Relaxed structures: Cmcm NiB(111) on P63/mmc La(0001)

6 cells of NiB(111) on 8 of La(0001), with [2-1-1] along [5-4-10]; the film is strained by +4.4% and −1.2% in the plane and −0.9% along its normal. The learned potential PET-MAD placed the film on the substrate, for up to three pairs of terminations. DFT then relaxed up to 6 Å on each side of the interface, with the rest of the substrate held and the rest of the film rigid, and the same atoms of each slab alone.

The interface (72 B, 32 La and 72 Ni atoms), relaxed in r2SCAN+rVV10:
176
Lattice="-1.8751 9.7435 0 -9.3757 -3.2478 0 0 0 34.56" pbc="T T F"
La -9.372 -1.089 6.636
La -5.621 -1.089 6.636
La -7.496 2.159 6.636
La -3.746 2.159 6.636
La -9.372 5.407 6.636
La -5.621 5.407 6.636
La -1.871 5.407 6.636
La -3.746 8.655 6.636
La -7.489 -0.012 9.404
La -3.738 -0.012 9.404
La -9.364 3.236 9.404
La -5.613 3.236 9.404
La -1.863 3.236 9.404
La -11.239 6.484 9.404
La -7.489 6.484 9.404
La -3.738 6.484 9.404
La -7.407 -2.045 12.333
La -7.549 4.224 12.331
La -3.653 4.444 12.314
La -9.472 0.967 12.401
La -1.933 0.955 12.361
La -5.735 7.395 12.417
La -1.797 7.778 12.364
La -5.482 1.299 12.485
La -0.745 1.534 15.46
La -9.607 2.52 15.513
La -9.047 6.4 15.522
La -3.102 7.222 15.457
La -4.031 -0.871 15.57
La -7.076 0.411 15.57
La -3.477 3.233 15.551
La -6.397 4.452 15.574
B -5.981 -1.671 17.526
B -9.712 0.407 17.524
B -5.092 2.093 17.538
B -8.762 4.255 17.545
B -1.349 -0.165 17.552
B -4.158 5.817 17.557
Ni -2.324 4.3 17.837
Ni -10.797 4.806 17.799
Ni -6.24 6.525 17.827
Ni -8.067 -1.14 17.853
Ni -3.356 0.558 17.868
Ni -7.15 2.687 17.863
B -9.132 -2.849 18.067
B -2.562 6.361 18.143
Ni -5.965 0.367 18.227
B -8.182 0.982 18.187
Ni -1.326 2 18.235
B -3.514 2.597 18.242
Ni -5.078 4.16 18.216
Ni -4.162 7.937 18.196
B -4.435 -1.162 18.294
Ni -9.711 2.537 18.293
B -7.23 4.793 18.268
Ni -8.767 6.311 18.27
B -10.393 5.885 19.526
B -7.57 -0.097 19.561
B -2.889 1.557 19.599
B -6.634 3.681 19.592
B -1.952 5.356 19.567
B -5.697 7.477 19.588
Ni -1.253 -0.057 19.736
Ni -4.078 5.91 19.747
Ni -5.968 -1.65 19.772
Ni -9.692 0.493 19.762
Ni -5.028 2.131 19.766
Ni -8.761 4.302 19.78
Ni -8.567 -1.84 20.198
Ni -3.869 -0.208 20.187
Ni -7.625 1.945 20.198
Ni -2.939 3.593 20.173
Ni -6.681 5.74 20.183
Ni -1.999 7.378 20.172
B -6.029 0.409 20.332
B -1.327 2.022 20.327
B -5.078 4.196 20.326
B -8.861 6.366 20.349
B -4.134 7.978 20.312
B -9.785 2.574 20.355
B -5.398 -0.712 21.583
B -0.714 0.902 21.578
B -9.154 1.447 21.586
B -4.457 3.076 21.578
B -8.214 5.245 21.586
B -3.519 6.863 21.57
Ni -7.551 -0.09 21.736
Ni -2.861 1.531 21.737
Ni -6.607 3.694 21.74
Ni -1.934 5.327 21.736
Ni -10.373 5.868 21.733
Ni -5.67 7.481 21.735
Ni -5.447 1.348 22.146
Ni -0.76 2.972 22.146
Ni -9.198 3.513 22.146
Ni -4.51 5.137 22.146
Ni -8.26 7.302 22.146
Ni -3.572 8.926 22.146
B -8.538 -1.816 22.303
B -3.85 -0.192 22.303
B -7.601 1.973 22.303
B -2.913 3.597 22.303
B -6.663 5.762 22.303
B -1.975 7.386 22.303
B -6.98 0.852 23.557
B -2.292 2.476 23.557
B -6.042 4.641 23.557
B -1.354 6.265 23.557
B -9.793 6.806 23.557
B -5.105 8.43 23.557
Ni -5.381 -0.689 23.713
Ni -0.693 0.935 23.713
Ni -9.131 1.476 23.713
Ni -4.443 3.1 23.713
Ni -8.193 5.266 23.713
Ni -3.505 6.889 23.713
Ni -7.974 -0.873 24.132
Ni -3.287 0.751 24.132
Ni -7.037 2.916 24.132
Ni -2.349 4.54 24.132
Ni -10.787 5.081 24.132
Ni -6.099 6.705 24.132
B -5.417 1.364 24.269
B -0.73 2.988 24.269
B -9.168 3.529 24.269
B -4.48 5.153 24.269
B -8.23 7.318 24.269
B -3.542 8.942 24.269
B -9.491 -1.388 25.542
B -4.803 0.236 25.542
B -8.553 2.402 25.542
B -3.866 4.025 25.542
B -7.616 6.191 25.542
B -2.928 7.815 25.542
Ni -6.938 0.876 25.651
Ni -2.25 2.5 25.651
Ni -6.001 4.665 25.651
Ni -1.313 6.289 25.651
Ni -9.751 6.831 25.651
Ni -5.063 8.454 25.651
Ni -5.812 -1.483 26.051
Ni -1.125 0.141 26.051
Ni -9.563 0.683 26.051
Ni -4.875 2.307 26.051
Ni -8.625 4.472 26.051
Ni -3.937 6.096 26.051
B -7.922 -0.891 26.286
B -3.234 0.733 26.286
B -6.984 2.898 26.286
B -2.297 4.522 26.286
B -10.735 5.064 26.286
B -6.047 6.688 26.286
B -7.312 -1.98 27.689
Ni -9.497 -1.355 27.655
B -2.624 -0.356 27.689
Ni -4.809 0.269 27.655
B -6.374 1.81 27.689
Ni -8.559 2.434 27.655
B -1.686 3.434 27.689
B -10.124 3.975 27.689
Ni -3.872 4.058 27.655
B -5.436 5.599 27.689
Ni -7.622 6.223 27.655
Ni -2.934 7.847 27.655
Ni -7.454 0.096 27.975
Ni -2.766 1.72 27.975
Ni -6.516 3.885 27.975
Ni -1.828 5.509 27.975
Ni -10.267 6.05 27.975
Ni -5.579 7.674 27.975
B -5.709 -1.46 28.142
B -1.021 0.164 28.142
B -9.459 0.705 28.142
B -4.771 2.329 28.142
B -8.522 4.494 28.142
B -3.834 6.118 28.142

The strained slab of Cmcm NiB(111) alone (72 B and 72 Ni atoms), relaxed in r2SCAN+rVV10:
144
Lattice="-1.8751 9.7435 0 -9.3757 -3.2478 0 0 0 24" pbc="T T F"
B -5.822 -1.726 6.758
B -1.134 -0.102 6.758
B -9.572 0.44 6.758
B -4.884 2.063 6.758
B -8.635 4.229 6.758
B -3.947 5.853 6.758
Ni -7.85 -1.131 6.934
Ni -3.162 0.493 6.934
Ni -6.912 2.659 6.934
Ni -2.224 4.283 6.934
Ni -10.662 4.824 6.934
Ni -5.975 6.448 6.934
B -8.91 -2.841 7.237
B -4.222 -1.218 7.237
B -7.972 0.948 7.237
B -3.284 2.572 7.237
B -7.034 4.737 7.237
B -2.346 6.361 7.237
Ni -5.777 0.33 7.257
Ni -1.089 1.954 7.257
Ni -9.527 2.496 7.257
Ni -4.84 4.119 7.257
Ni -8.59 6.285 7.257
Ni -3.902 7.909 7.257
B -7.356 -0.143 8.603
B -2.668 1.48 8.603
B -6.419 3.646 8.603
B -1.731 5.27 8.603
B -10.169 5.811 8.603
B -5.481 7.435 8.603
Ni -5.743 -1.73 8.852
Ni -1.055 -0.106 8.852
Ni -9.493 0.435 8.852
Ni -4.805 2.059 8.852
Ni -8.556 4.224 8.852
Ni -3.868 5.848 8.852
Ni -8.352 -1.907 9.254
Ni -3.664 -0.283 9.254
Ni -7.415 1.882 9.254
Ni -2.727 3.506 9.254
Ni -6.477 5.671 9.254
Ni -1.789 7.295 9.254
B -5.804 0.331 9.384
B -1.116 1.955 9.384
B -9.554 2.496 9.384
B -4.866 4.12 9.384
B -8.616 6.285 9.384
B -3.929 7.909 9.384
B -5.183 -0.784 10.65
B -0.495 0.839 10.65
B -8.933 1.381 10.65
B -4.245 3.005 10.65
B -7.995 5.17 10.65
B -3.308 6.794 10.65
Ni -7.322 -0.174 10.796
Ni -2.634 1.45 10.796
Ni -6.385 3.615 10.796
Ni -1.697 5.239 10.796
Ni -10.135 5.78 10.796
Ni -5.447 7.404 10.796
Ni -9.917 -0.355 11.216
Ni -5.229 1.269 11.216
Ni -8.979 3.434 11.216
Ni -4.292 5.058 11.216
Ni -8.042 7.223 11.216
Ni -3.354 8.847 11.216
B -8.32 -1.895 11.373
B -3.632 -0.271 11.373
B -7.382 1.894 11.373
B -2.695 3.518 11.373
B -6.445 5.683 11.373
B -1.757 7.307 11.373
B -6.761 0.773 12.627
B -2.074 2.397 12.627
B -10.512 2.938 12.627
B -5.824 4.562 12.627
B -9.574 6.727 12.627
B -4.886 8.351 12.627
Ni -5.162 -0.768 12.783
Ni -0.474 0.856 12.783
Ni -8.912 1.397 12.783
Ni -4.225 3.021 12.783
Ni -7.975 5.187 12.783
Ni -3.287 6.811 12.783
Ni -7.756 -0.952 13.202
Ni -3.068 0.672 13.202
Ni -6.818 2.837 13.202
Ni -2.131 4.461 13.202
Ni -10.569 5.002 13.202
Ni -5.881 6.626 13.202
B -9.887 -0.339 13.339
B -5.199 1.285 13.339
B -8.949 3.45 13.339
B -4.261 5.074 13.339
B -8.012 7.239 13.339
B -3.324 8.863 13.339
B -9.273 -1.466 14.612
B -4.585 0.157 14.612
B -8.335 2.323 14.612
B -3.647 3.947 14.612
B -7.397 6.112 14.612
B -2.71 7.736 14.612
Ni -6.72 0.797 14.721
Ni -2.032 2.421 14.721
Ni -10.47 2.962 14.721
Ni -5.782 4.586 14.721
Ni -9.533 6.752 14.721
Ni -4.845 8.376 14.721
Ni -5.594 -1.562 15.12
Ni -0.906 0.062 15.12
Ni -9.344 0.604 15.12
Ni -4.656 2.228 15.12
Ni -8.407 4.393 15.12
Ni -3.719 6.017 15.12
B -7.704 -0.97 15.355
B -3.016 0.654 15.355
B -6.766 2.819 15.355
B -2.078 4.443 15.355
B -10.516 4.985 15.355
B -5.829 6.609 15.355
Ni -9.278 -1.434 16.725
Ni -4.591 0.19 16.725
Ni -8.341 2.355 16.725
Ni -3.653 3.979 16.725
Ni -7.403 6.144 16.725
Ni -2.716 7.768 16.725
B -7.093 -2.058 16.759
B -2.405 -0.434 16.759
B -6.156 1.731 16.759
B -1.468 3.355 16.759
B -9.906 3.896 16.759
B -5.218 5.52 16.759
Ni -7.235 0.017 17.045
Ni -2.548 1.641 17.045
Ni -6.298 3.806 17.045
Ni -1.61 5.43 17.045
Ni -10.048 5.971 17.045
Ni -5.36 7.595 17.045
B -5.49 -1.539 17.212
B -0.803 0.085 17.212
B -9.241 0.626 17.212
B -4.553 2.25 17.212
B -8.303 4.415 17.212
B -3.615 6.039 17.212
